Relaxed crystal structures

HgGa2Te4 (I-42m), relaxed in r2SCAN+rVV10:
{"group": "I-42m", "cell": {"a": 5.962, "c": 12.467}, "sites": [["Hg", "2a", 0, 0, 0], ["Ga", "4d", 0, 0.5, 0.25], ["Te", "8i", 0.2806, 0.2806, 0.8774]]}

HgIn2Te4 (I-42m), relaxed in r2SCAN+rVV10:
{"group": "I-42m", "cell": {"a": 6.222, "c": 12.682}, "sites": [["Hg", "2a", 0, 0, 0], ["In", "4d", 0, 0.5, 0.25], ["Te", "8i", 0.2793, 0.2793, 0.8869]]}
